Relaxed surfaces of ThP (Fm-3m)

Miller indices refer to the conventional cell with roughly a = 5.9 Å. A slab's termination, or an adsorbate's site, needn't be the most stable one. Unless it was free, the lattice is the bulk crystal's, which may come from another functional.

A (100) slab (5 P and 5 Th atoms), relaxed in r2SCAN:
10
Lattice="4.1497 0 0 0 4.1497 0 0 0 27.3571" pbc="T T F"
P 2.075 2.075 7.716
Th 0 0 7.962
Th 2.075 2.075 10.741
P 0 0 10.768
Th 0 0 13.679
P 2.075 2.075 13.679
P 0 0 16.59
Th 2.075 2.075 16.616
Th 0 0 19.395
P 2.075 2.075 19.641
